Relaxed structures from a DFT study of the etch step Cl2(g) → 2 Cl (each on 3 Ta) (Cl2 breaking its Cl-Cl bond) on bare θ-TaN(0001), ending in Ta

They can include metastable forms and reference structures, such as a clean host or a free molecule. Learned potentials proposed many of the starting structures, and made any amorphous part.

A slab (N36Ta48), relaxed in r2SCAN+rVV10 with the first 36 atoms held:
84
Lattice="10.1499 0 0 -5.0749 8.79 0 0 0 25" pbc="T T F"
Ta 0 0 6
Ta 5.075 0 6
Ta 2.537 1.465 6
Ta 7.612 1.465 6
Ta 0 2.93 6
Ta 5.075 2.93 6
Ta -2.537 4.395 6
Ta 2.537 4.395 6
Ta 0 5.86 6
Ta 5.075 5.86 6
Ta -2.537 7.325 6
Ta 2.537 7.325 6
N 3.383 0 7.44
N 8.458 0 7.44
N 0.846 1.465 7.44
N 5.921 1.465 7.44
N -1.692 2.93 7.44
N 3.383 2.93 7.44
N 0.846 4.395 7.44
N 5.921 4.395 7.44
N -1.692 5.86 7.44
N 3.383 5.86 7.44
N -4.229 7.325 7.44
N 0.846 7.325 7.44
Ta 0 0 8.88
Ta 5.075 0 8.88
Ta 2.537 1.465 8.88
Ta 7.612 1.465 8.88
Ta 0 2.93 8.88
Ta 5.075 2.93 8.88
Ta -2.537 4.395 8.88
Ta 2.537 4.395 8.88
Ta 0 5.86 8.88
Ta 5.075 5.86 8.88
Ta -2.537 7.325 8.88
Ta 2.537 7.325 8.88
N 3.383 0 10.322
N 8.458 0 10.322
N 0.846 1.465 10.322
N 5.921 1.465 10.323
N -1.692 2.93 10.322
N 3.383 2.93 10.322
N 0.846 4.395 10.322
N 5.921 4.395 10.322
N -1.692 5.86 10.322
N 3.383 5.86 10.322
N -4.229 7.325 10.322
N 0.846 7.325 10.322
Ta 0 0 11.769
Ta 5.075 0 11.769
Ta 2.537 1.465 11.769
Ta 7.612 1.465 11.769
Ta 0 2.93 11.769
Ta 5.075 2.93 11.769
Ta -2.538 4.395 11.769
Ta 2.537 4.395 11.769
Ta 0 5.86 11.769
Ta 5.075 5.86 11.769
Ta -2.538 7.325 11.769
Ta 2.537 7.325 11.769
N 3.383 -0.001 13.178
N 8.458 -0.001 13.178
N 0.846 1.465 13.179
N 5.921 1.465 13.178
N -1.692 2.93 13.178
N 3.383 2.93 13.178
N 0.846 4.395 13.178
N 5.92 4.395 13.178
N -1.692 5.86 13.177
N 3.383 5.86 13.177
N -4.229 7.325 13.177
N 0.846 7.325 13.178
Ta 0 0 14.646
Ta 5.075 0 14.645
Ta 2.538 1.465 14.646
Ta 7.613 1.465 14.645
Ta 0 2.93 14.646
Ta 5.075 2.93 14.645
Ta -2.538 4.395 14.645
Ta 2.537 4.395 14.644
Ta 0 5.86 14.644
Ta 5.074 5.86 14.644
Ta -2.538 7.325 14.644
Ta 2.537 7.325 14.644
